Relaxed structures: amorphous Ti89Si11 oxide

A learned potential made each cell by melting and quenching, and DFT then relaxed it at 0 K.

A cell of the glass, with its volume free (O68Si4Ti30), relaxed in r2SCAN+rVV10:
102
Lattice="10.6482 0 0 0 10.6482 0 0 0 10.6482" pbc="T T T"
O 7.442 10.088 0.055
O 1.012 7.402 0.165
O 2.015 10.265 0.164
O 9.589 0.515 0.415
Ti 0.855 1.454 0.552
O 2.418 2.56 0.665
Ti 9.169 4.233 0.683
O 7.159 4.136 0.781
O 2.339 5.387 0.89
O 8.604 6.112 0.886
O 10.464 2.854 1.008
O 3.625 7.886 0.967
O 4.978 10.404 0.963
O 9.46 8.557 1.107
Si 8.693 9.958 1.089
Ti 3.419 9.713 1.478
Ti 6.784 6.137 1.565
Ti 3.638 4.186 1.835
O 4.967 5.582 1.964
Ti 1.685 7.005 2.046
O 6.304 7.864 2.052
O 4.615 2.701 2.188
O 0.583 0.998 2.378
O 1.683 8.95 2.462
O 9.454 4.235 2.558
O 8.156 10.13 2.62
O 3.106 0.557 2.711
O 0.184 6.447 2.699
Ti 6.163 9.711 2.931
Ti 10.248 2.549 3.119
Ti 4.571 7.206 3.072
O 7.466 5.763 3.184
O 4.392 9.083 3.153
Si 4.319 1.549 3.269
O 5.766 0.82 3.365
O 2.847 4.166 3.401
O 2.861 6.75 3.362
Ti 9.234 5.988 3.628
Ti 1.47 10.346 3.555
O 8.763 1.885 3.888
O 9.023 7.775 4.177
O 0.83 2.741 4.407
Ti 8.757 9.457 4.427
O 6.256 3.665 4.529
O 10.558 10.089 4.525
O 5.281 6.686 4.605
O 6.753 9.336 4.566
O 3.722 2.064 4.679
Ti 7.267 2.262 4.976
Ti 2.489 3.334 5.107
O 2.315 10.035 5.144
O 9.532 5.303 5.237
Ti 5.58 5.107 5.434
O 6.23 1.058 5.838
O 1.437 4.937 5.884
O 3.928 4.594 6.12
O 8.438 10.026 6.192
Ti 0.977 9.853 6.338
O 2.926 7.227 6.376
O 8.007 2.809 6.533
O 4.83 9.396 6.482
Ti 6.532 10.109 6.523
O 6.681 5.547 6.733
O 10.405 8.472 6.728
Ti 10.416 5.143 6.842
O 0.412 0.794 6.929
O 2.258 2.634 6.927
Ti 2.624 5.621 7.083
O 7.247 8.237 7.349
O 10.406 3.376 7.482
Ti 3.807 8.397 7.456
Si 0.885 2.173 7.621
Ti 9.071 8.954 7.833
O 8.827 5.383 7.924
O 2.181 9.421 7.867
O 0.862 6.097 8.003
Ti 8.236 3.679 8.068
O 5.008 6.975 8.11
Ti 6.944 6.67 8.205
O 6.6 0.191 8.373
O 9.131 0.072 8.463
O 6.591 4.007 8.857
O 2.649 4.514 8.875
O 4.074 1.339 9.192
O 1.21 1.944 9.23
O 2.817 7.212 9.182
O 8.568 7.52 9.15
O 10.559 8.882 9.269
O 4.589 9.158 9.336
Ti 3.092 2.796 9.621
Ti 1.618 8.88 9.6
Ti 8.208 0.921 9.657
O 8.789 2.785 9.654
Ti 5.398 0.253 9.778
Ti 1.574 5.715 9.875
Ti 4.61 7.455 10
O 6.244 6.652 10.189
Si 6.17 3.423 10.327
O 10.451 5.225 10.295
O 6.441 1.811 10.38
O 4.578 3.748 10.486
Ti 9.721 7.252 10.529

A cell of the glass, with its volume free (O68Si4Ti30), relaxed in r2SCAN+rVV10:
102
Lattice="10.528 0 0 0 10.528 0 0 0 10.528" pbc="T T T"
O 1.184 8.168 0.177
O 7.402 5.424 0.272
O 4.478 9.483 0.268
O 9.832 1.717 0.504
Si 8.771 4.547 0.48
O 10.093 5.501 0.452
Ti 10.071 7.597 0.549
O 5.087 6.518 0.603
O 5.488 1.39 0.751
Ti 2.822 9.989 0.941
Ti 6.275 10.296 0.869
O 9.114 9.026 1.11
Ti 1.105 1.835 1.207
O 4.187 4.218 1.238
O 3.028 1.198 1.522
O 0.787 0.013 1.62
O 7.764 0.672 1.764
Ti 5.971 5.444 1.773
Ti 4.611 2.539 1.887
O 8.895 3.811 1.906
O 6.359 3.471 2.09
O 1.089 3.342 2.179
Ti 0.711 5.119 2.205
O 10.501 7.028 2.333
Ti 9.584 10.32 2.318
Ti 7.867 2.396 2.536
O 2.854 9.034 2.475
O 5.889 9.468 2.472
O 7.359 6.401 2.59
O 2.367 5.659 2.75
O 9.483 1.509 3.351
O 5.112 5.968 3.421
O 5.03 1.254 3.482
O 4.06 3.389 3.706
O 9.757 9.185 3.748
O 10.459 5.188 3.888
Ti 3.524 5.152 4.044
Si 2.322 9.228 3.985
O 1.522 0.092 4.223
Ti 10.324 7.236 4.151
Ti 5.674 9.99 4.182
O 7.425 2.58 4.316
Ti 6.783 6.777 4.254
O 1.46 7.956 4.471
O 7.438 10.296 4.528
Si 4.542 2.081 4.858
O 8.521 7.459 4.865
O 3.691 9.339 4.9
O 5.88 8.232 5.108
Ti 9.125 1.814 5.169
O 0.543 2.37 5.323
O 2.18 4.732 5.335
O 6.89 5.363 5.324
O 3.056 1.815 5.37
Si 1.634 1.138 5.453
Ti 8.632 9.32 5.509
Ti 0.289 4.331 5.591
O 3.87 6.403 5.722
O 9.68 0.247 5.842
O 5.361 0.718 5.769
O 9.075 3.735 5.795
O 5.161 3.21 5.923
Ti 7.144 3.714 5.907
O 0.167 6.355 5.994
Ti 4.25 8.142 6.262
O 7.741 1.829 6.669
Ti 2.214 6.006 6.845
O 1.565 0.347 6.869
O 2.541 7.941 7.102
O 9.519 8.527 7.124
O 7.426 9.604 7.172
Ti 6.487 0.712 7.292
O 0.791 4.548 7.39
O 6.589 3.923 7.642
Ti 9.839 6.824 7.675
Ti 4.664 3.231 7.895
O 8.504 5.653 7.928
O 4.867 8.874 7.866
O 2.873 2.57 7.987
O 3.202 5.047 8.065
O 5.294 1.637 8.334
O 0.096 2.364 8.352
O 0.975 6.753 8.489
Ti 1.237 0.796 8.564
O 6.076 6.687 8.622
Ti 8.54 9.412 8.724
Ti 1.678 3.669 8.794
Ti 7.024 5.197 8.884
O 10.109 10.471 8.921
Ti 2.084 8.161 9.007
O 7.714 0.662 9.138
Ti 9.154 1.818 9.393
O 5.123 4.238 9.438
O 9.168 7.736 9.397
Ti 5.3 8.11 9.503
O 2.27 10.034 9.47
O 3.471 7.231 9.568
O 8.511 3.577 9.717
O 6.85 9.039 10.002
O 1.712 2.096 10.066
Ti 3.817 5.324 10.186
O 2.084 4.726 10.292
